Relaxed surfaces of ZrYb4N4 (P2/m)

Miller indices refer to the conventional cell with roughly a = 5.8 Å, b = 3.4 Å, c = 14.2 Å, beta = 97.8°. A slab's termination, or an adsorbate's site, needn't be the most stable one. Unless it was free, the lattice is the bulk crystal's, which may come from another functional.

A (10-1) slab (32 N, 32 Yb and 8 Zr atoms), relaxed in r2SCAN with the first 28 atoms held:
72
Lattice="3.3562 0 0 0 29.114 0 0 0 25.873" pbc="T T F"
Yb 0 1.574 10.894
Yb 0 16.131 10.894
Yb 1.678 7.182 11.531
N 1.678 14.405 11.472
Yb 1.678 21.739 11.531
N 1.678 28.962 11.472
N 0 5.659 12.06
Zr 0 12.937 12.06
N 0 20.216 12.06
Zr 0 27.494 12.06
Yb 1.678 4.136 12.589
N 1.678 11.47 12.648
Yb 1.678 18.693 12.589
N 1.678 26.027 12.648
Yb 0 9.744 13.225
Yb 0 24.301 13.225
Yb 1.678 0.638 13.788
N 1.678 8.139 13.757
Yb 1.678 15.195 13.788
N 1.678 22.696 13.757
Yb 0 6.469 14.279
N 0 13.602 14.277
Yb 0 21.026 14.279
N 0 28.159 14.277
N 1.678 4.849 14.862
Zr 1.678 12.128 14.862
N 1.678 19.406 14.862
Zr 1.678 26.685 14.862
Yb 0 11.164 7.625
Yb 0 25.721 7.625
Yb 1.678 2.097 8.163
N 1.678 9.797 8.176
Yb 1.678 16.654 8.163
N 1.678 24.354 8.176
Yb 0 8.01 8.575
Yb 0 22.567 8.575
N 0 0.593 8.796
N 0 15.15 8.796
N 1.678 6.57 9.322
N 1.678 21.127 9.322
Zr 1.678 13.759 9.416
Zr 1.678 28.316 9.416
Yb 0 4.908 9.746
Yb 0 19.465 9.746
N 0 12.243 9.84
N 0 26.8 9.84
N 1.678 3.169 10.197
N 1.678 17.726 10.197
Yb 1.678 10.644 10.348
Yb 1.678 25.201 10.348
Yb 0 3.184 15.423
N 0 10.629 15.43
Yb 0 17.741 15.423
N 0 25.186 15.43
Yb 1.678 9.01 16.033
Yb 1.678 23.567 16.033
N 1.678 1.568 16.06
N 1.678 16.125 16.06
Yb 0 14.447 16.527
Yb 0 29.004 16.527
N 1.678 12.877 16.87
N 1.678 27.434 16.87
Yb 1.678 5.456 17.132
Yb 1.678 20.013 17.132
Zr 0 11.288 17.535
Zr 0 25.845 17.535
N 0 3.951 17.639
N 0 18.508 17.639
N 1.678 10.174 17.9
N 1.678 24.731 17.9
Yb 1.678 2.514 18.163
Yb 1.678 17.071 18.163

A (10-1) slab (32 N, 32 Yb and 8 Zr atoms, net moment 0.4 μB), relaxed in r2SCAN with the first 32 atoms held:
72
Lattice="3.3562 0 0 0 29.114 0 0 0 27.6264" pbc="T T F"
Yb 0 4.849 11.594
N 0 12.273 11.596
Yb 0 19.406 11.594
N 0 26.83 11.596
N 1.678 3.179 12.116
Yb 1.678 10.68 12.085
N 1.678 17.736 12.116
Yb 1.678 25.237 12.085
Yb 0 1.574 12.648
Yb 0 16.131 12.648
N 1.678 14.405 13.225
N 1.678 28.962 13.225
Yb 1.678 7.182 13.284
Yb 1.678 21.739 13.284
N 0 5.659 13.813
Zr 0 12.937 13.813
N 0 20.216 13.813
Zr 0 27.494 13.813
Yb 1.678 4.136 14.342
Yb 1.678 18.693 14.342
N 1.678 11.47 14.401
N 1.678 26.027 14.401
Yb 0 9.744 14.979
Yb 0 24.301 14.979
Yb 1.678 0.638 15.542
N 1.678 8.139 15.51
Yb 1.678 15.195 15.542
N 1.678 22.696 15.51
Yb 0 6.469 16.032
N 0 13.602 16.03
Yb 0 21.026 16.032
N 0 28.159 16.03
N 1.678 1.057 7.989
Zr 0 29.047 8.355
N 1.678 27.452 9.011
Yb 0 11.135 9.367
Yb 0 25.828 9.366
Yb 1.678 2.21 9.86
N 1.678 9.775 9.938
Yb 1.678 16.694 9.952
N 1.678 24.274 10.037
Yb 0 7.969 10.345
N 0 0.645 10.441
Yb 0 22.59 10.356
N 0 15.187 10.55
Zr 1.678 28.235 11.036
N 1.678 6.521 11.092
N 1.678 21.07 11.122
Zr 1.678 13.776 11.168
Zr 1.678 26.633 16.451
Zr 1.678 12.146 16.579
N 1.678 4.815 16.706
N 1.678 19.423 16.702
N 0 25.24 17.068
Yb 0 3.213 17.213
N 0 10.634 17.168
Yb 0 17.763 17.211
Yb 1.678 23.698 17.696
Yb 1.678 9.021 17.783
N 1.678 16.137 17.827
N 1.678 1.455 17.888
Yb 0 14.455 18.28
Yb 0 29.083 18.27
N 1.678 12.888 18.607
Yb 1.678 20.043 18.933
Yb 1.678 5.44 18.95
Zr 0 11.302 19.267
N 0 3.919 19.441
N 0 18.527 19.431
N 1.678 10.188 19.641
Yb 1.678 17.083 19.939
Yb 1.678 2.482 19.988

A (001) slab (32 N, 32 Yb and 8 Zr atoms, net moment 2.9 μB), relaxed in r2SCAN with the first 46 atoms held:
72
Lattice="6.7309 0 0 3.384 5.8184 0 0 0 43.2099" pbc="T T F"
Yb 4.998 0.939 13.014
Yb 3.325 3.848 13.014
Yb 1.739 1 13.11
Yb 6.796 3.91 13.11
N 3.404 0.022 14.504
N 1.731 2.932 14.504
Yb 3.404 1.958 15.963
Yb 6.839 1.998 16.041
Yb 5.165 4.907 16.041
Yb 8.462 4.868 15.963
N 1.751 1.007 17.357
N 5.117 1.007 17.357
N 3.443 3.917 17.357
N 6.809 3.917 17.357
Yb 3.395 0.017 18.674
Yb 1.722 2.926 18.674
Yb 0.098 0.056 18.751
Yb 5.156 2.966 18.751
N 6.829 1.992 20.211
N 5.156 4.902 20.211
Yb 1.764 1.015 21.605
Yb 6.821 3.924 21.605
Yb 5.236 1.076 21.701
Yb 3.562 3.985 21.701
N 0.131 0.076 23.096
N 3.497 0.075 23.104
N 1.823 2.985 23.104
N 5.189 2.985 23.096
Zr 3.503 2.015 24.35
Zr 6.868 2.015 24.35
Zr 5.195 4.924 24.35
Zr 8.56 4.924 24.35
N 1.817 1.045 25.604
N 5.182 1.045 25.596
N 3.509 3.954 25.596
N 6.874 3.954 25.604
Yb 3.443 0.045 26.999
Yb 1.77 2.954 26.999
Yb 0.184 0.106 27.095
Yb 5.242 3.015 27.095
N 6.907 2.037 28.489
N 5.234 4.947 28.489
Yb 1.85 1.064 29.948
Yb 6.907 3.973 29.948
Yb 5.284 1.103 30.026
Yb 3.61 4.013 30.026
Yb 6.731 1.902 7.779
Yb 5.028 4.862 7.779
Yb 8.467 4.87 7.787
N 6.748 3.882 9.05
N 1.617 0.93 9.145
N 5.126 0.928 9.141
N 3.379 3.965 9.141
Zr 3.355 0.035 10.327
Zr 1.717 2.883 10.327
Zr 0.015 0.009 10.441
Zr 5.04 2.899 10.355
N 3.375 1.941 11.585
N 6.738 1.955 11.614
N 5.078 4.842 11.614
N 8.422 4.845 11.629
N 3.539 0.1 31.32
N 1.866 3.009 31.32
N 5.271 3.032 31.299
N 0.217 0.125 31.386
Yb 3.606 2.075 32.596
Yb 6.888 2.055 32.648
Yb 5.24 4.921 32.648
Yb 8.738 5.027 32.94
N 5.241 1.261 33.938
N 3.725 3.897 33.938
Yb 4.81 2.767 35.378

A (20-1) slab (32 N, 32 Yb and 8 Zr atoms, net moment 1.2 μB), relaxed in r2SCAN with the first 40 atoms held:
72
Lattice="3.3562 0 0 0 28.06 0 0 0 30.0171" pbc="T T F"
Yb 1.678 8.052 12.029
Yb 0 22.165 11.956
N 1.678 12.476 12.266
N 0 26.499 12.266
Yb 0 2.429 12.525
Yb 1.678 16.354 12.64
N 0 6.665 12.851
N 1.678 20.695 12.851
Yb 1.678 25.035 13.062
Yb 0 10.9 13.177
N 1.678 0.853 13.436
N 0 14.89 13.436
Yb 1.678 5.278 13.674
Yb 0 19.224 13.746
N 1.678 9.434 14.018
Zr 1.678 13.563 14.305
Zr 0 27.593 14.305
N 1.678 17.692 14.592
Yb 0 7.901 14.864
Yb 1.678 21.848 14.936
N 0 12.235 15.173
N 1.678 26.273 15.174
Yb 0 16.226 15.433
Yb 1.678 2.09 15.548
N 1.678 6.431 15.759
N 0 20.461 15.759
Yb 1.678 10.772 15.97
Yb 0 24.696 16.085
N 0 0.627 16.344
N 1.678 14.649 16.344
Yb 1.678 19.074 16.581
Yb 0 4.961 16.654
N 1.678 23.23 16.926
Zr 0 13.329 17.213
Zr 1.678 27.359 17.213
N 1.678 3.428 17.499
Yb 1.678 7.584 17.844
Yb 0 21.698 17.772
N 1.678 12.009 18.082
N 0 26.032 18.081
N 1.678 0.961 8.038
Zr 0 28.003 8.63
Yb 1.678 2.485 9.601
N 1.678 26.591 9.605
Yb 0 25.08 10.276
N 0 1.084 10.533
Yb 0 5.298 10.858
N 1.678 14.992 10.948
N 1.678 23.712 11.25
Zr 1.678 27.769 11.425
Zr 0 13.883 11.455
N 1.678 3.957 11.585
Yb 0 2.075 18.32
Yb 1.678 15.875 18.457
N 0 6.201 18.639
N 1.678 20.227 18.765
Yb 1.678 24.64 18.897
Yb 0 10.363 18.965
N 0 14.416 19.252
Yb 1.678 4.899 19.608
Yb 0 18.752 19.582
N 1.678 9.118 19.924
Zr 1.678 13.005 19.945
N 1.678 17.158 20.593
Yb 0 7.45 20.802
Yb 1.678 21.289 20.845
N 0 11.788 20.854
N 1.678 6.223 21.205
Yb 0 15.779 21.262
N 0 19.888 21.624
Yb 1.678 10.457 21.754
Yb 1.678 18.589 22.444

A (100) slab (32 N, 32 Yb and 8 Zr atoms, net moment 0.6 μB), relaxed in r2SCAN with the first 32 atoms held:
72
Lattice="3.3562 0 0 0 28.199 0 0 0 27.937" pbc="T T F"
Zr 1.678 0.371 11.636
N 0 7.421 11.636
Zr 1.678 14.471 11.636
N 0 21.52 11.636
Yb 0 3.21 12.191
N 1.678 10.371 12.208
Yb 0 17.309 12.191
N 1.678 24.471 12.208
Yb 1.678 6.233 12.727
Yb 1.678 20.333 12.727
N 0 13.351 12.76
N 0 27.45 12.76
N 1.678 1.855 13.407
Yb 0 9.046 13.351
N 1.678 15.954 13.407
Yb 0 23.146 13.351
Yb 1.678 12.083 13.841
Yb 1.678 26.182 13.841
Zr 0 0.742 14.53
N 1.678 7.792 14.53
Zr 0 14.842 14.53
N 1.678 21.891 14.53
Yb 1.678 3.501 15.218
Yb 1.678 17.601 15.218
Yb 0 6.538 15.709
N 1.678 13.729 15.653
Yb 0 20.637 15.709
N 1.678 27.829 15.653
N 0 2.233 16.3
Yb 1.678 9.351 16.333
N 0 16.333 16.3
Yb 1.678 23.45 16.333
N 1.678 0.921 8.069
N 1.678 15.069 8.079
Zr 0 0.04 8.845
Zr 0 14.178 8.837
N 1.678 21.015 9.174
Yb 1.678 2.721 9.304
Yb 1.678 16.851 9.374
Yb 0 19.919 9.87
Yb 0 5.712 9.979
N 1.678 12.981 10.092
N 1.678 27.058 10.098
N 0 1.524 10.497
N 0 15.619 10.509
Yb 1.678 22.633 10.504
Yb 1.678 8.694 10.605
N 1.678 4.537 10.956
Yb 0 11.704 11.057
N 1.678 18.481 11.098
Yb 0 25.787 11.098
Yb 0 26.448 16.837
Yb 0 12.298 16.857
N 1.678 5.146 16.961
N 1.678 19.304 17.026
Zr 1.678 1.005 17.275
Zr 1.678 15.09 17.274
N 0 8.148 17.396
N 0 22.297 17.592
Yb 0 3.992 17.949
Yb 0 18.072 17.975
N 1.678 11.275 18.05
N 1.678 25.258 18.167
N 0 14.083 18.409
N 0 28.175 18.409
Yb 1.678 7.069 18.607
Yb 1.678 21.04 18.56
Yb 0 24.074 19.142
Yb 0 9.817 19.257
Yb 1.678 12.963 19.564
Yb 1.678 27.111 19.607
N 1.678 8.698 19.9
